Relaxed point defects in Pt3GaGe5 (P3m1)

Each is one defect in a periodic cell, named by the atoms that it adds and removes. Nearby atoms may have rearranged, and its site needn't be the most stable one. Unless it was free, the lattice is the bulk crystal's, which may come from another functional.

One interstitial H atom (Ga4Ge20HPt12), relaxed in r2SCAN with the lattice free:
37
Lattice="4.2262 7.3156 -0.0005 0.0024 -0.0007 10.5327 0.005 -14.6393 -10.535" pbc="T T T"
Pt 0.036 -9.738 -7.01
Pt 2.102 -6.053 -6.935
Ge 0.021 -12.165 -6.173
Ge 2.131 -8.512 -6.174
Ge 0.038 -9.739 -4.434
Ge 2.136 -6.073 -4.392
Pt 0.031 -12.169 -3.541
Pt 2.139 -8.52 -3.541
Ge 2.118 -10.941 -2.623
Ge 0.035 -7.289 -2.641
Ge 2.14 -3.645 -2.642
Ge 0.071 -12.214 -0.905
Ge 2.199 -8.531 -0.905
Ge 0.013 -4.846 -0.935
Ge 2.266 -1.269 -0.946
Pt 0.229 -0.092 -0.084
Pt 0.074 -7.312 -0.019
Pt 2.18 -3.667 -0.019
Pt 2.161 3.671 -0.006
Ge 0.06 -9.752 0.938
H 3.283 -6.735 0.934
Ge 0.07 -2.445 0.939
Ge 2.188 1.222 0.938
Ge 1.82 -5.89 1.094
Ga 2.147 -3.588 2.646
Ga 4.216 -0.007 2.645
Ga 2.138 3.684 2.603
Ga 0.037 0.019 2.722
Pt 0.011 -2.413 3.521
Pt 2.131 1.256 3.521
Ge 2.144 -1.198 4.359
Ge 4.222 2.48 4.371
Ge 0.02 -2.41 6.099
Ge 2.133 1.248 6.099
Pt 2.148 -1.2 6.979
Pt 4.223 2.48 6.993
Ge 0.039 0.018 7.879
